Relaxed structures: Ag(111) on LaInO3(100) (orthorhombic perovskite structure)

The metal film is strained to fit the substrate, and the learned potential PET-MAD placed it. DFT then relaxed the substrate's upper half and the film's two nearest planes, with the rest of the film rigid.

The substrate's slab alone (24 In, 24 La and 72 O atoms), relaxed in r2SCAN+rVV10:
120
Lattice="0 5.7177 0 -24.6573 0 0 0 0 31.0226" pbc="T T F"
O -24.517 1.949 5.5
O -20.692 1.949 5.5
O -16.298 1.949 5.5
O -12.473 1.949 5.5
O -8.079 1.949 5.5
O -4.254 1.949 5.5
O -22.604 5.07 6.036
O -14.385 5.07 6.036
O -6.166 5.07 6.036
La -18.495 2.728 6.146
La -10.276 2.728 6.146
La -2.057 2.728 6.146
In -24.543 0.088 6.436
In -20.666 0.088 6.436
In -16.324 0.088 6.436
In -12.447 0.088 6.436
In -8.105 0.088 6.436
In -4.227 0.088 6.436
O -18.495 0.398 6.503
O -10.276 0.398 6.503
O -2.057 0.398 6.503
La -22.605 2.8 6.546
La -14.386 2.8 6.546
La -6.167 2.8 6.546
O -20.07 4.03 7.493
O -16.919 4.03 7.493
O -11.851 4.03 7.493
O -8.699 4.03 7.493
O -3.632 4.03 7.493
O -0.48 4.03 7.493
O -24.195 1.063 8.28
O -21.009 1.062 8.282
O -15.976 1.063 8.28
O -12.79 1.062 8.282
O -7.757 1.063 8.28
O -4.57 1.062 8.282
O -22.603 3.534 9.017
O -14.384 3.534 9.017
O -6.165 3.534 9.017
La -18.495 5.594 8.975
La -10.276 5.594 8.975
La -2.056 5.594 8.975
In -24.623 2.884 9.303
In -20.584 2.883 9.303
In -16.404 2.884 9.303
In -12.365 2.883 9.303
In -8.184 2.884 9.303
In -4.146 2.883 9.303
O -18.493 2.26 9.425
O -10.274 2.26 9.425
O -2.055 2.26 9.425
La -22.603 0.092 9.751
La -14.384 0.092 9.751
La -6.165 0.092 9.751
O -20.06 4.599 10.513
O -16.926 4.599 10.513
O -11.841 4.599 10.513
O -8.707 4.599 10.513
O -3.622 4.599 10.513
O -0.487 4.599 10.513
O -24.17 1.74 11.127
O -21.035 1.74 11.127
O -15.951 1.74 11.127
O -12.816 1.74 11.127
O -7.732 1.74 11.127
O -4.597 1.74 11.127
La -18.494 2.95 11.889
La -10.274 2.95 11.889
La -2.055 2.95 11.889
O -22.603 5.118 12.215
O -14.384 5.118 12.215
O -6.165 5.118 12.215
In -20.513 0.024 12.337
In -16.474 0.024 12.337
In -12.294 0.024 12.337
In -8.255 0.024 12.337
In -4.075 0.024 12.337
In -0.036 0.024 12.337
O -18.494 0.674 12.623
O -10.275 0.674 12.623
O -2.056 0.674 12.623
La -22.605 2.735 12.666
La -14.386 2.735 12.666
La -6.167 2.735 12.666
O -20.084 3.923 13.36
O -16.898 3.92 13.357
O -11.865 3.923 13.36
O -8.678 3.92 13.357
O -3.646 3.923 13.36
O -0.459 3.92 13.357
O -24.18 1.171 14.145
O -21.029 1.171 14.146
O -15.961 1.171 14.145
O -12.81 1.171 14.146
O -7.742 1.171 14.145
O -4.59 1.171 14.146
O -22.605 3.256 15.138
O -14.386 3.256 15.138
O -6.167 3.256 15.138
La -18.497 5.659 15.092
La -10.278 5.659 15.092
La -2.059 5.659 15.092
In -20.434 2.947 15.204
In -16.557 2.947 15.203
In -12.215 2.947 15.204
In -8.338 2.947 15.203
In -3.996 2.947 15.204
In -0.119 2.947 15.203
La -22.605 5.587 15.493
La -14.386 5.587 15.493
La -6.167 5.587 15.493
O -18.496 2.211 15.603
O -10.277 2.211 15.603
O -2.057 2.211 15.603
O -20.409 4.809 16.14
O -16.584 4.808 16.139
O -12.19 4.809 16.14
O -8.364 4.808 16.139
O -3.97 4.809 16.14
O -0.145 4.808 16.139

The strained film alone (80 Ag atoms), relaxed in r2SCAN+rVV10:
80
Lattice="0 5.7177 0 -24.6573 0 0 0 0 31.0226" pbc="T T F"
Ag -23.315 0.36 18.391
Ag -18.383 0.36 18.391
Ag -13.452 0.36 18.391
Ag -8.52 0.36 18.391
Ag -3.589 0.36 18.391
Ag -20.849 1.79 18.391
Ag -15.918 1.79 18.391
Ag -10.986 1.79 18.391
Ag -6.055 1.79 18.391
Ag -1.123 1.79 18.391
Ag -23.315 3.219 18.391
Ag -18.383 3.219 18.391
Ag -13.452 3.219 18.391
Ag -8.52 3.219 18.391
Ag -3.589 3.219 18.391
Ag -20.849 4.649 18.391
Ag -15.918 4.649 18.391
Ag -10.986 4.649 18.391
Ag -6.055 4.649 18.391
Ag -1.123 4.649 18.391
Ag -21.668 0.36 20.755
Ag -16.737 0.36 20.755
Ag -11.805 0.36 20.755
Ag -6.874 0.36 20.755
Ag -1.942 0.36 20.755
Ag -24.134 1.789 20.755
Ag -19.203 1.789 20.755
Ag -14.271 1.789 20.755
Ag -9.34 1.789 20.755
Ag -4.408 1.789 20.755
Ag -21.668 3.219 20.755
Ag -16.737 3.219 20.755
Ag -11.805 3.219 20.755
Ag -6.874 3.219 20.755
Ag -1.942 3.219 20.755
Ag -24.134 4.648 20.755
Ag -19.203 4.648 20.755
Ag -14.271 4.648 20.755
Ag -9.34 4.648 20.755
Ag -4.408 4.648 20.755
Ag -20.04 0.362 23.095
Ag -15.109 0.362 23.095
Ag -10.177 0.362 23.095
Ag -5.246 0.362 23.095
Ag -0.315 0.362 23.095
Ag -22.506 1.791 23.095
Ag -17.575 1.791 23.095
Ag -12.643 1.791 23.095
Ag -7.712 1.791 23.095
Ag -2.78 1.791 23.095
Ag -20.04 3.221 23.095
Ag -15.109 3.221 23.095
Ag -10.177 3.221 23.095
Ag -5.246 3.221 23.095
Ag -0.315 3.221 23.095
Ag -22.506 4.65 23.095
Ag -17.575 4.65 23.095
Ag -12.643 4.65 23.095
Ag -7.712 4.65 23.095
Ag -2.78 4.65 23.095
Ag -23.328 0.362 25.448
Ag -18.397 0.362 25.448
Ag -13.465 0.362 25.448
Ag -8.534 0.362 25.448
Ag -3.602 0.362 25.448
Ag -20.862 1.791 25.448
Ag -15.931 1.791 25.448
Ag -10.999 1.791 25.448
Ag -6.068 1.791 25.448
Ag -1.136 1.791 25.448
Ag -23.328 3.221 25.448
Ag -18.397 3.221 25.448
Ag -13.465 3.221 25.448
Ag -8.534 3.221 25.448
Ag -3.602 3.221 25.448
Ag -20.862 4.65 25.448
Ag -15.931 4.65 25.448
Ag -10.999 4.65 25.448
Ag -6.068 4.65 25.448
Ag -1.136 4.65 25.448
